Relaxed structures: Pm-3m BaMoO3(100) on Pm-3m KMgF3(100)

5 cells of BaMoO3(100) on 5 of KMgF3(100), with [01-2] along [012]; the film is strained by −2.0% and −2.0% in the plane and +1.7% along its normal. The learned potential PET-MAD placed the film on the substrate, for up to three pairs of terminations. DFT then relaxed up to 6 Å on each side of the interface, with the rest of the substrate held and the rest of the film rigid, and the same atoms of each slab alone.

The interface (15 Ba, 75 F, 25 K, 25 Mg, 15 Mo and 45 O atoms), relaxed in r2SCAN+rVV10:
200
Lattice="3.95 7.9 0 -7.9 3.95 0 0 0 44.8" pbc="T T F"
F -1.979 1.975 7.101
F -5.929 5.925 7.101
F -1.979 5.925 7.101
F 1.971 5.925 7.101
F -1.979 9.875 7.101
K -3.951 3.949 7.176
K -0.001 3.949 7.176
K -3.951 7.899 7.176
K -0.001 7.899 7.176
K 3.949 7.899 7.176
Mg -1.978 1.975 9.08
F -0.002 1.975 9.095
F -5.926 3.95 9.096
F -1.976 3.95 9.096
F 1.974 3.95 9.096
Mg -5.928 5.925 9.08
F -3.952 5.925 9.095
Mg -1.978 5.925 9.08
F -0.002 5.925 9.095
Mg 1.972 5.925 9.08
F -1.976 7.9 9.096
F 1.974 7.9 9.096
F -3.952 9.875 9.095
Mg -1.978 9.875 9.08
F -0.002 9.875 9.095
F -1.977 1.975 11.073
K -3.953 3.946 11.084
K -0.003 3.946 11.084
F -5.927 5.925 11.073
F -1.977 5.925 11.073
F 1.973 5.925 11.073
K -3.953 7.896 11.084
K -0.003 7.896 11.084
K 3.947 7.896 11.084
F -1.977 9.875 11.073
F -3.95 1.975 13.058
Mg -1.975 1.975 13.058
F 0 1.975 13.058
F -5.925 3.95 13.058
F -1.975 3.95 13.058
F 1.975 3.95 13.058
Mg -5.925 5.925 13.058
F -3.95 5.925 13.058
Mg -1.975 5.925 13.058
F 0 5.925 13.058
Mg 1.975 5.925 13.058
F -1.975 7.9 13.058
F 1.975 7.9 13.058
F -3.95 9.875 13.058
Mg -1.975 9.875 13.058
K 0 0 15.033
F -1.975 1.975 15.033
K -3.95 3.95 15.033
K 0 3.95 15.033
F -5.925 5.925 15.033
F -1.975 5.925 15.033
F 1.975 5.925 15.033
K -3.95 7.9 15.033
K 0 7.9 15.033
F -1.975 9.875 15.033
F -3.95 1.975 17.008
Mg -1.975 1.975 17.008
F 0 1.975 17.008
F -5.925 3.95 17.008
F -1.975 3.95 17.008
F 1.975 3.95 17.008
Mg -5.925 5.925 17.008
F -3.95 5.925 17.008
Mg -1.975 5.925 17.008
F 0 5.925 17.008
Mg 1.975 5.925 17.008
F -1.975 7.9 17.008
F 1.975 7.9 17.008
F -3.95 9.875 17.008
Mg -1.975 9.875 17.008
K 0 0 18.983
F -1.975 1.975 18.983
K -3.95 3.95 18.983
K 0 3.95 18.983
F -5.925 5.925 18.983
F -1.975 5.925 18.983
F 1.975 5.925 18.983
K -3.95 7.9 18.983
K 0 7.9 18.983
F -1.975 9.875 18.983
Mg -1.973 1.968 20.969
F 0 1.976 20.952
F -1.967 3.948 20.961
F -5.933 3.954 20.961
F 1.974 3.974 21.004
Mg -5.926 5.934 20.97
F -3.947 5.933 20.962
Mg -1.967 5.927 20.97
F 0.024 5.927 21.003
Mg 1.976 5.926 20.99
F -1.974 7.9 20.954
F 1.977 7.878 21.003
F -3.973 9.874 21.002
Mg -1.983 9.874 20.969
F -0.003 9.868 20.962
F -1.974 1.913 22.931
K -3.949 3.952 22.9
F -1.91 5.924 22.933
F -5.924 5.99 22.933
F -2.039 9.878 22.931
K -0.003 0.001 22.987
K 0.009 3.955 22.988
K -3.958 7.906 22.991
K 0.005 7.894 22.989
F 1.977 5.928 23.258
F 0.002 1.978 24.726
F -1.978 7.901 24.724
F -3.881 1.981 24.776
F -5.916 3.884 24.777
F -1.98 4.02 24.777
F -4.017 5.917 24.776
Mg -1.949 2.118 24.905
Mg -5.949 5.787 24.912
Mg -2.114 5.951 24.911
Mg -1.834 9.851 24.904
F 1.787 3.846 25.326
Mg 1.978 5.932 25.272
F -0.107 6.129 25.325
F 2.172 8.015 25.325
F -3.837 9.693 25.327
O -2.712 2.392 27.284
Mo -3.945 3.964 27.325
O -2.371 5.201 27.279
O -5.18 5.538 27.283
O -1.567 10.633 27.288
O 0.006 1.991 27.426
O -1.968 7.918 27.425
Mo 1.551 3.22 27.504
Mo -0.74 6.372 27.503
Mo 2.41 8.661 27.504
Mo -3.199 9.463 27.505
O 0.412 4.793 27.554
O 0.831 7.512 27.555
O -4.77 8.322 27.555
O -4.348 11.041 27.556
Ba -1.221 3.581 29.376
O -3.943 3.968 29.372
Ba -6.667 4.353 29.379
Ba -3.558 6.69 29.376
Ba -0.38 9.144 29.378
O -1.552 0.872 29.493
Ba 1.981 5.942 29.511
O -0.849 6.359 29.492
O -6.336 7.064 29.493
O -3.09 9.475 29.494
Mo -1.57 0.822 31.525
O 0.006 1.993 31.532
O -2.761 2.396 31.516
O -5.516 2.784 31.516
Mo 1.582 3.164 31.524
Mo -3.944 3.967 31.526
O 0.391 4.756 31.516
O -2.372 5.15 31.516
O -5.127 5.54 31.516
Mo -0.798 6.341 31.524
O 0.795 7.533 31.516
O -1.969 7.917 31.531
O -4.733 8.302 31.516
Mo -3.14 9.493 31.525
O -4.328 11.078 31.517
O -1.573 0.809 33.551
O 1.587 3.179 33.551
Ba -1.18 3.572 33.56
O -3.943 3.969 33.551
Ba -6.71 4.362 33.56
Ba 1.98 5.942 33.56
O -0.783 6.339 33.551
Ba -3.55 6.732 33.56
Ba -0.39 9.102 33.56
O -3.153 9.499 33.551
Mo -1.573 0.807 35.617
O 0.006 1.992 35.637
O -2.757 2.388 35.636
O -5.524 2.782 35.637
Mo 1.587 3.177 35.617
Mo -3.943 3.967 35.617
O 0.403 4.758 35.636
O -2.364 5.152 35.637
O -5.127 5.548 35.636
Mo -0.783 6.337 35.617
O 3.563 7.128 35.636
O 0.796 7.522 35.637
O -1.967 7.917 35.636
O -4.734 8.312 35.637
Mo -3.153 9.497 35.617
Ba -1.176 3.573 37.617
Ba -6.706 4.363 37.617
Ba 1.984 5.943 37.617
Ba -3.546 6.733 37.617
Ba -0.386 9.103 37.617
O -1.575 0.805 37.666
O 1.586 3.175 37.666
O -3.945 3.965 37.666
O -0.784 6.335 37.666
O -3.155 9.495 37.666

The strained slab of Pm-3m BaMoO3(100) alone (15 Ba, 15 Mo and 45 O atoms), relaxed in r2SCAN+rVV10:
75
Lattice="3.95 7.9 0 -7.9 3.95 0 0 0 24" pbc="T T F"
O 0.007 1.995 6.875
O -2.758 2.389 6.876
O -5.523 2.785 6.875
O 0.402 4.759 6.876
O -2.363 5.155 6.875
O -5.128 5.549 6.876
O 3.562 7.129 6.876
O 0.797 7.525 6.875
O -1.968 7.919 6.876
O -4.733 8.315 6.875
Mo -1.573 0.809 6.956
Mo 1.587 3.179 6.956
Mo -3.943 3.97 6.956
Mo -0.783 6.34 6.956
Mo -3.153 9.499 6.956
O -1.573 0.809 8.928
O 1.587 3.179 8.928
Ba -1.178 3.574 8.861
O -3.943 3.969 8.929
Ba -6.708 4.364 8.861
Ba 1.982 5.944 8.861
O -0.783 6.339 8.928
Ba -3.548 6.734 8.861
Ba -0.388 9.104 8.861
O -3.153 9.499 8.928
Mo -1.573 0.81 10.988
O 0.008 1.995 10.973
O -2.758 2.389 10.973
O -5.522 2.785 10.973
Mo 1.588 3.18 10.988
Mo -3.942 3.97 10.988
O 0.402 4.759 10.973
O -2.362 5.155 10.973
O -5.128 5.549 10.973
Mo -0.783 6.34 10.988
O 3.562 7.129 10.973
O 0.798 7.525 10.973
O -1.968 7.919 10.973
O -4.732 8.315 10.973
Mo -3.152 9.5 10.988
O -1.572 0.811 13.004
O 1.588 3.181 13.004
Ba -1.179 3.574 13.013
O -3.942 3.971 13.004
Ba -6.709 4.364 13.013
Ba 1.981 5.944 13.013
O -0.782 6.341 13.004
Ba -3.549 6.734 13.013
Ba -0.389 9.104 13.013
O -3.151 9.501 13.004
Mo -1.572 0.809 15.07
O 0.008 1.994 15.09
O -2.756 2.389 15.089
O -5.522 2.784 15.09
Mo 1.588 3.179 15.07
Mo -3.942 3.969 15.07
O 0.404 4.759 15.089
O -2.362 5.154 15.09
O -5.126 5.55 15.089
Mo -0.782 6.339 15.07
O 3.564 7.13 15.089
O 0.798 7.524 15.09
O -1.966 7.92 15.089
O -4.732 8.314 15.09
Mo -3.152 9.499 15.07
O -1.573 0.807 17.119
O 1.587 3.177 17.119
Ba -1.175 3.575 17.07
O -3.943 3.967 17.119
Ba -6.705 4.365 17.07
Ba 1.985 5.945 17.07
O -0.783 6.337 17.119
Ba -3.545 6.735 17.07
Ba -0.385 9.105 17.07
O -3.153 9.497 17.119

The interface (15 Ba, 75 F, 25 K, 25 Mg, 15 Mo and 45 O atoms), relaxed in r2SCAN+rVV10:
200
Lattice="3.95 7.9 0 -7.9 3.95 0 0 0 44.8" pbc="T T F"
F -1.979 1.975 6.934
F -5.929 5.925 6.934
F -1.979 5.925 6.934
F 1.971 5.925 6.934
F -1.979 9.875 6.934
K -3.951 3.949 7.009
K -0.001 3.949 7.009
K -3.951 7.899 7.009
K -0.001 7.899 7.009
K 3.949 7.899 7.009
Mg -1.978 1.975 8.913
F -0.002 1.975 8.928
F -5.926 3.95 8.93
F -1.976 3.95 8.93
F 1.974 3.95 8.93
Mg -5.928 5.925 8.913
F -3.952 5.925 8.928
Mg -1.978 5.925 8.913
F -0.002 5.925 8.928
Mg 1.972 5.925 8.913
F -1.976 7.9 8.93
F 1.974 7.9 8.93
F -3.952 9.875 8.928
Mg -1.978 9.875 8.913
F -0.002 9.875 8.928
F -1.977 1.975 10.906
K -3.953 3.946 10.917
K -0.003 3.946 10.917
F -5.927 5.925 10.906
F -1.977 5.925 10.906
F 1.973 5.925 10.906
K -3.953 7.896 10.917
K -0.003 7.896 10.917
K 3.947 7.896 10.917
F -1.977 9.875 10.906
F -3.95 1.975 12.892
Mg -1.975 1.975 12.892
F 0 1.975 12.892
F -5.925 3.95 12.892
F -1.975 3.95 12.892
F 1.975 3.95 12.892
Mg -5.925 5.925 12.892
F -3.95 5.925 12.892
Mg -1.975 5.925 12.892
F 0 5.925 12.892
Mg 1.975 5.925 12.892
F -1.975 7.9 12.892
F 1.975 7.9 12.892
F -3.95 9.875 12.892
Mg -1.975 9.875 12.892
K 0 0 14.867
F -1.975 1.975 14.867
K -3.95 3.95 14.867
K 0 3.95 14.867
F -5.925 5.925 14.867
F -1.975 5.925 14.867
F 1.975 5.925 14.867
K -3.95 7.9 14.867
K 0 7.9 14.867
F -1.975 9.875 14.867
F -3.95 1.975 16.842
Mg -1.975 1.975 16.842
F 0 1.975 16.842
F -5.925 3.95 16.842
F -1.975 3.95 16.842
F 1.975 3.95 16.842
Mg -5.925 5.925 16.842
F -3.95 5.925 16.842
Mg -1.975 5.925 16.842
F 0 5.925 16.842
Mg 1.975 5.925 16.842
F -1.975 7.9 16.842
F 1.975 7.9 16.842
F -3.95 9.875 16.842
Mg -1.975 9.875 16.842
K 0 0 18.817
F -1.975 1.975 18.817
K -3.95 3.95 18.817
K 0 3.95 18.817
F -5.925 5.925 18.817
F -1.975 5.925 18.817
F 1.975 5.925 18.817
K -3.95 7.9 18.817
K 0 7.9 18.817
F -1.975 9.875 18.817
F -3.945 1.977 20.828
Mg -1.975 1.975 20.848
F -0.005 1.972 20.83
F -1.972 3.945 20.828
F -5.925 3.95 20.774
Mg -5.924 5.911 20.788
F -3.941 5.923 20.816
Mg -1.961 5.925 20.787
F 0 5.925 20.774
Mg 1.961 5.924 20.788
F -5.927 7.89 20.816
F -1.973 7.909 20.816
F 1.973 7.905 20.83
F -3.959 9.876 20.815
Mg -1.976 9.889 20.786
K -3.951 7.899 22.737
F -5.934 5.863 22.762
F -1.911 5.914 22.758
F 1.912 5.932 22.76
F -1.966 9.94 22.756
K -0.077 0.054 22.88
F -1.976 1.976 22.907
K -3.873 3.898 22.877
K -0.053 3.872 22.881
K 0.054 7.976 22.876
Mg 1.948 5.835 24.667
Mg -5.834 5.895 24.671
F -3.893 5.987 24.726
Mg -1.946 6.016 24.664
F -5.86 7.844 24.734
F -2.036 7.955 24.717
F -4.004 9.812 24.724
Mg -2.064 9.901 24.66
F -5.926 3.947 24.882
F 0.001 5.926 24.882
F 0.086 1.96 24.979
F -1.96 4.038 24.976
F 1.96 7.813 24.977
F -0.089 9.89 24.975
Mg -1.981 1.976 25.286
O -1.991 1.979 27.304
O 1.213 4.394 27.646
O -4.412 5.188 27.642
O -1.254 7.465 27.642
Ba -3.969 7.904 27.552
O -3.533 10.621 27.646
Ba 0.739 1.528 27.688
Ba -4.728 2.433 27.685
Ba -1.544 4.712 27.688
Ba 1.5 7.146 27.685
Mo -1.995 1.979 29.637
O -0.404 3.163 29.638
O -3.179 3.571 29.636
O 3.138 8.287 29.638
O 0.363 8.696 29.636
O -5.946 3.954 29.688
Mo 1.177 4.354 29.673
Mo -4.37 5.152 29.673
O 2.752 5.535 29.689
O -0.021 5.93 29.688
O -2.793 6.324 29.687
O -5.551 6.727 29.689
Mo -1.218 7.505 29.672
O -2.39 9.082 29.687
Mo -3.571 10.657 29.673
Ba 0.758 1.586 31.749
O -1.996 1.98 31.737
Ba -1.602 4.734 31.748
Ba 1.561 7.126 31.748
Ba -0.799 10.273 31.748
O 1.163 4.351 31.772
O -4.367 5.138 31.772
O -1.204 7.508 31.771
Ba -3.97 7.904 31.752
O -3.574 10.671 31.772
Mo -1.996 1.979 33.789
O -0.416 3.164 33.81
O -3.179 3.56 33.809
O -5.946 3.954 33.81
Mo 1.164 4.349 33.789
Mo -4.366 5.139 33.789
O 2.744 5.534 33.81
O -0.019 5.93 33.809
O -2.786 6.324 33.81
O -5.549 6.72 33.809
Mo -1.206 7.509 33.789
O 3.141 8.3 33.809
O 0.374 8.694 33.81
O -2.389 9.09 33.809
Mo -3.576 10.669 33.789
Ba 0.768 1.584 35.9
O -1.996 1.976 35.861
O 1.164 4.346 35.861
Ba -1.602 4.744 35.9
O -4.366 5.136 35.861
Ba 1.558 7.114 35.9
O -1.206 7.506 35.861
Ba -3.972 7.904 35.9
Ba -0.812 10.274 35.9
O -3.576 10.666 35.861
Mo -1.995 1.98 37.816
Mo 1.165 4.349 37.816
Mo -4.365 5.139 37.816
Mo -1.205 7.509 37.816
Mo -3.575 10.669 37.816
O -0.417 3.163 37.901
O -3.18 3.56 37.903
O -5.947 3.953 37.901
O 2.743 5.533 37.901
O -0.02 5.93 37.903
O -2.787 6.323 37.901
O -5.55 6.72 37.903
O 3.14 8.3 37.903
O 0.373 8.693 37.901
O -2.39 9.09 37.903

The strained slab of Pm-3m BaMoO3(100) alone (15 Ba, 15 Mo and 45 O atoms), relaxed in r2SCAN+rVV10:
75
Lattice="3.95 7.9 0 -7.9 3.95 0 0 0 24" pbc="T T F"
Ba 0.77 1.587 6.872
O -1.996 1.982 6.853
O 1.164 4.352 6.853
Ba -1.6 4.747 6.872
O -4.365 5.142 6.853
Ba 1.56 7.117 6.872
O -1.206 7.512 6.853
Ba -3.97 7.907 6.872
Ba -0.81 10.277 6.872
O -3.576 10.672 6.853
Mo -1.995 1.982 8.892
O -0.415 3.167 8.89
O -3.181 3.562 8.89
O -5.945 3.957 8.89
Mo 1.165 4.352 8.892
Mo -4.365 5.142 8.892
O 2.745 5.537 8.89
O -0.021 5.932 8.89
O -2.785 6.327 8.89
O -5.551 6.722 8.89
Mo -1.205 7.512 8.892
O 3.14 8.302 8.89
O 0.375 8.697 8.89
O -2.39 9.092 8.89
Mo -3.575 10.672 8.892
Ba 0.769 1.587 10.972
O -1.995 1.982 10.988
O 1.165 4.352 10.988
Ba -1.6 4.747 10.972
O -4.365 5.142 10.988
Ba 1.56 7.117 10.972
O -1.205 7.512 10.988
Ba -3.97 7.907 10.972
Ba -0.81 10.277 10.972
O -3.575 10.672 10.988
Mo -1.996 1.982 13.005
O -0.416 3.167 13.026
O -3.179 3.563 13.025
O -5.946 3.958 13.026
Mo 1.164 4.352 13.005
Mo -4.366 5.142 13.005
O 2.744 5.537 13.026
O -0.019 5.933 13.025
O -2.786 6.327 13.026
O -5.549 6.723 13.025
Mo -1.206 7.512 13.005
O 3.141 8.303 13.025
O 0.374 8.697 13.026
O -2.389 9.093 13.025
Mo -3.576 10.672 13.005
Ba 0.768 1.587 15.116
O -1.996 1.979 15.077
O 1.165 4.349 15.077
Ba -1.602 4.747 15.116
O -4.366 5.139 15.077
Ba 1.558 7.117 15.116
O -1.206 7.509 15.077
Ba -3.972 7.907 15.116
Ba -0.812 10.277 15.116
O -3.576 10.669 15.077
Mo -1.995 1.982 17.033
Mo 1.165 4.353 17.033
Mo -4.365 5.143 17.033
Mo -1.205 7.512 17.033
Mo -3.575 10.672 17.033
O -0.417 3.166 17.117
O -3.18 3.563 17.119
O -5.947 3.956 17.117
O 2.743 5.536 17.117
O -0.02 5.933 17.119
O -2.787 6.326 17.117
O -5.55 6.723 17.119
O 3.14 8.303 17.119
O 0.373 8.696 17.117
O -2.39 9.093 17.119

The interface (15 Ba, 75 F, 25 K, 25 Mg, 15 Mo and 45 O atoms), relaxed in r2SCAN+rVV10:
200
Lattice="3.95 7.9 0 -7.9 3.95 0 0 0 44.8" pbc="T T F"
F -3.953 1.976 7.123
F -0.003 1.976 7.123
F -5.934 3.95 7.123
F -1.984 3.95 7.123
F 1.966 3.949 7.123
F -3.953 5.926 7.123
F -0.003 5.926 7.123
F -1.984 7.899 7.123
F 1.966 7.899 7.123
F -3.953 9.876 7.123
Mg -1.979 1.976 7.232
Mg -5.929 5.926 7.232
Mg -1.979 5.926 7.232
Mg 1.971 5.926 7.232
Mg -1.979 9.876 7.232
K -3.953 3.949 9.116
K -0.003 3.949 9.116
K -3.953 7.899 9.116
K -0.003 7.899 9.116
K 3.947 7.899 9.116
F -1.976 1.975 9.171
F -5.926 5.925 9.171
F -1.976 5.925 9.171
F 1.974 5.925 9.171
F -1.976 9.875 9.171
F -0.002 1.974 11.143
F -5.929 3.951 11.144
F -1.979 3.95 11.144
F 1.971 3.95 11.144
F -3.952 5.925 11.143
F -0.002 5.924 11.143
F -1.979 7.901 11.144
F 1.971 7.901 11.144
F -3.952 9.874 11.143
F -0.002 9.874 11.143
Mg -1.974 1.976 11.152
Mg -5.924 5.926 11.152
Mg -1.974 5.926 11.152
Mg 1.976 5.926 11.152
Mg -1.974 9.876 11.152
K 0 0 13.133
F -1.975 1.975 13.133
K -3.95 3.95 13.133
K 0 3.95 13.133
F -5.925 5.925 13.133
F -1.975 5.925 13.133
F 1.975 5.925 13.133
K -3.95 7.9 13.133
K 0 7.9 13.133
F -1.975 9.875 13.133
F -3.95 1.975 15.107
Mg -1.975 1.975 15.107
F 0 1.975 15.107
F -5.925 3.95 15.107
F -1.975 3.95 15.107
F 1.975 3.95 15.107
Mg -5.925 5.925 15.107
F -3.95 5.925 15.107
Mg -1.975 5.925 15.107
F 0 5.925 15.107
Mg 1.975 5.925 15.107
F -1.975 7.9 15.107
F 1.975 7.9 15.107
F -3.95 9.875 15.107
Mg -1.975 9.875 15.107
K 0 0 17.082
F -1.975 1.975 17.082
K -3.95 3.95 17.082
K 0 3.95 17.082
F -5.925 5.925 17.082
F -1.975 5.925 17.082
F 1.975 5.925 17.082
K -3.95 7.9 17.082
K 0 7.9 17.082
F -1.975 9.875 17.082
F -3.95 1.975 19.058
Mg -1.975 1.975 19.058
F 0 1.975 19.058
F -5.925 3.95 19.058
F -1.975 3.95 19.058
F 1.975 3.95 19.058
Mg -5.925 5.925 19.058
F -3.95 5.925 19.058
Mg -1.975 5.925 19.058
F 0 5.925 19.058
Mg 1.975 5.925 19.058
F -1.975 7.9 19.058
F 1.975 7.9 19.058
F -3.95 9.875 19.058
Mg -1.975 9.875 19.058
K -0.003 3.946 21.02
K -7.895 3.956 21.02
K -3.951 3.952 21.043
F 1.974 5.927 20.994
K -3.945 7.896 21.02
K -0.005 7.903 21.02
F -2.002 2.025 21.061
F -5.898 5.878 21.061
F -2.024 5.897 21.062
F -1.926 9.902 21.059
F -0.004 5.906 22.888
F -5.905 7.898 22.884
F 1.958 7.905 22.889
F -3.947 9.893 22.885
F -0.001 1.979 23.003
Mg 1.976 5.924 22.962
F -1.975 7.901 23.002
Mg -1.959 1.936 23.067
F -3.969 2.002 23.136
F -2.007 3.932 23.146
F -5.899 3.97 23.133
F -3.93 5.895 23.143
Mg -1.934 5.941 23.072
Mg -5.94 5.97 23.07
Mg -2.018 9.86 23.065
K -3.967 3.933 24.856
K -0.043 4.016 24.895
F 1.977 5.925 24.851
K -4.004 7.86 24.896
K 0.075 7.934 24.878
K -3.918 11.789 24.88
F -1.864 1.65 25.113
F -1.643 6.048 25.108
F -6.033 6.259 25.099
F -2.301 9.779 25.103
O 0.001 2.011 27.435
O 0.375 4.753 27.413
O 3.576 7.167 27.408
O 0.769 7.561 27.409
O -1.975 7.933 27.435
O -4.717 8.31 27.413
Mo -1.626 0.883 27.47
Mo -0.847 6.307 27.477
Mo -6.273 7.089 27.48
Mo -3.102 9.56 27.473
O -2.787 2.432 27.565
O -5.504 2.824 27.565
O -2.394 5.149 27.573
O -5.112 5.542 27.573
Mo -3.95 3.988 27.736
Ba 1.977 5.963 29.349
O -1.581 0.805 29.494
O 1.581 3.219 29.499
Ba -1.128 3.585 29.478
Ba -6.774 4.385 29.476
O -0.766 6.356 29.497
Ba -3.549 6.809 29.48
Ba -0.398 9.063 29.475
O -3.18 9.518 29.496
O -3.95 3.985 29.632
Mo -1.583 0.818 31.577
O 0.001 2.011 31.57
O -2.763 2.399 31.587
O -5.537 2.8 31.587
Mo 1.584 3.205 31.578
Mo -3.95 3.986 31.617
O 0.403 4.776 31.571
O -2.362 5.173 31.587
O -5.136 5.574 31.587
Mo -0.78 6.353 31.578
O 3.548 7.147 31.57
O 0.79 7.534 31.57
O -1.974 7.937 31.57
O -4.738 8.339 31.571
Mo -3.168 9.52 31.578
O -1.578 0.828 33.612
O 1.582 3.198 33.612
Ba -1.185 3.591 33.62
O -3.948 3.988 33.612
Ba -6.715 4.381 33.62
Ba 1.974 5.961 33.62
O -0.788 6.358 33.612
Ba -3.556 6.751 33.62
Ba -0.396 9.121 33.62
O -3.158 9.518 33.612
Mo -1.579 0.826 35.678
O 0.001 2.011 35.698
O -2.763 2.407 35.697
O -5.529 2.801 35.698
Mo 1.581 3.196 35.678
Mo -3.949 3.986 35.678
O 0.397 4.777 35.697
O -2.369 5.171 35.698
O -5.133 5.566 35.697
Mo -0.789 6.356 35.678
O 3.557 7.146 35.697
O 0.791 7.541 35.698
O -1.973 7.936 35.697
O -4.739 8.331 35.698
Mo -3.159 9.516 35.678
O -1.58 0.825 37.726
O 1.58 3.194 37.726
Ba -1.182 3.592 37.677
O -3.95 3.985 37.726
Ba -6.712 4.382 37.677
Ba 1.978 5.962 37.677
O -0.79 6.354 37.726
Ba -3.552 6.752 37.677
Ba -0.392 9.122 37.677
O -3.16 9.514 37.726
